Relaxed structures from a DFT study of the reaction H* + H* → H2(g) (recombinative desorption) at the two atoms of one dimer (Si-H and Si-H) on otherwise clean Si(001)-2×1, with one Sb atom just under the site

They can include metastable forms and reference structures, such as a clean host or a free molecule. Learned potentials proposed many of the starting structures, and made any amorphous part.

A slab (H32SbSi111, net moment 1 μB), relaxed in r2SCAN+rVV10 with the first 64 atoms held:
144
Lattice="15.3748 0 0 0 15.3748 0 0 0 22.5" pbc="T T F"
H 1.922 0.789 6
H 5.766 0.789 6
H 9.609 0.789 6
H 13.453 0.789 6
H 1.922 3.055 6
H 5.766 3.055 6
H 9.609 3.055 6
H 13.453 3.055 6
H 1.922 4.633 6
H 5.766 4.633 6
H 9.609 4.633 6
H 13.453 4.633 6
H 1.922 6.899 6
H 5.766 6.899 6
H 9.609 6.899 6
H 13.453 6.899 6
H 1.922 8.476 6
H 5.766 8.476 6
H 9.609 8.476 6
H 13.453 8.476 6
H 1.922 10.742 6
H 5.766 10.742 6
H 9.609 10.742 6
H 13.453 10.742 6
H 1.922 12.32 6
H 5.766 12.32 6
H 9.609 12.32 6
H 13.453 12.32 6
H 1.922 14.586 6
H 5.766 14.586 6
H 9.609 14.586 6
H 13.453 14.586 6
Si 1.922 1.922 6.968
Si 5.766 1.922 6.968
Si 9.609 1.922 6.968
Si 13.453 1.922 6.968
Si 1.922 5.766 6.968
Si 5.766 5.766 6.968
Si 9.609 5.766 6.968
Si 13.453 5.766 6.968
Si 1.922 9.609 6.968
Si 5.766 9.609 6.968
Si 9.609 9.609 6.968
Si 13.453 9.609 6.968
Si 1.922 13.453 6.968
Si 5.766 13.453 6.968
Si 9.609 13.453 6.968
Si 13.453 13.453 6.968
Si 0 1.922 8.327
Si 3.844 1.922 8.327
Si 7.687 1.922 8.327
Si 11.531 1.922 8.327
Si 0 5.766 8.327
Si 3.844 5.766 8.327
Si 7.687 5.766 8.327
Si 11.531 5.766 8.327
Si 0 9.609 8.327
Si 3.844 9.609 8.327
Si 7.687 9.609 8.327
Si 11.531 9.609 8.327
Si 0 13.453 8.327
Si 3.844 13.453 8.327
Si 7.687 13.453 8.327
Si 11.531 13.453 8.327
Si 3.863 0 9.688
Si 7.632 0.001 9.688
Si 11.548 0 9.684
Si 15.315 0 9.679
Si 3.887 3.839 9.673
Si 7.668 3.845 9.684
Si 11.579 3.843 9.69
Si 15.345 3.843 9.681
Si 3.852 7.691 9.679
Si 7.639 7.685 9.688
Si 11.558 7.69 9.679
Si 15.312 7.689 9.679
Si 3.914 11.53 9.684
Si 7.679 11.53 9.69
Si 11.59 11.531 9.687
Si 15.364 11.533 9.683
Si 1.892 0 10.943
Si 1.936 3.841 10.937
Si 1.888 7.695 10.941
Si 9.601 7.707 10.949
Si 1.959 11.534 10.94
Si 9.622 3.827 10.965
Si 9.641 11.528 10.961
Si 9.587 15.37 10.953
Si 5.777 3.809 11.118
Si 13.471 3.846 11.144
Si 5.732 7.715 11.126
Si 13.43 7.692 11.139
Si 5.801 11.525 11.145
Si 13.488 11.538 11.133
Si 5.741 15.368 11.145
Si 13.429 15.372 11.133
Si 9.703 5.777 12.236
Si 1.919 1.923 12.267
Si 9.613 1.908 12.294
Si 1.884 5.766 12.253
Si 1.932 9.615 12.27
Si 9.639 9.61 12.294
Si 1.928 13.454 12.271
Si 9.616 13.452 12.278
Si 13.457 1.914 12.539
Si 5.596 5.752 12.452
Si 13.45 5.774 12.547
Si 13.471 9.619 12.535
Si 13.459 13.457 12.543
Si 5.76 1.914 12.562
Si 5.783 9.612 12.573
Si 5.773 13.445 12.554
Si 7.788 1.736 13.814
Si 0.102 1.811 13.8
Si 3.727 2.028 13.804
Si 11.445 2.007 13.804
Si 3.665 5.649 13.805
Si 11.44 5.692 13.82
Si 0.092 5.874 13.802
Si 0.113 9.509 13.798
Si 7.827 9.531 13.816
Si 3.745 9.72 13.81
Si 11.466 9.738 13.799
Si 3.745 13.343 13.806
Si 11.438 13.358 13.798
Si 7.8 13.55 13.801
Si 0.109 13.559 13.8
Sb 7.741 5.862 13.921
Si 0.976 3.841 14.533
Si 2.835 7.702 14.536
Si 0.995 11.534 14.538
Si 8.708 11.55 14.509
Si 2.853 15.369 14.535
Si 10.547 15.367 14.529
Si 8.799 3.646 14.606
Si 10.627 7.737 14.581
Si 3.199 3.835 15.277
Si 11.008 3.833 15.281
Si 0.615 7.692 15.259
Si 3.219 11.534 15.268
Si 10.922 11.547 15.252
Si 8.327 15.329 15.283
Si 0.63 15.372 15.258
Si 8.431 7.888 15.466
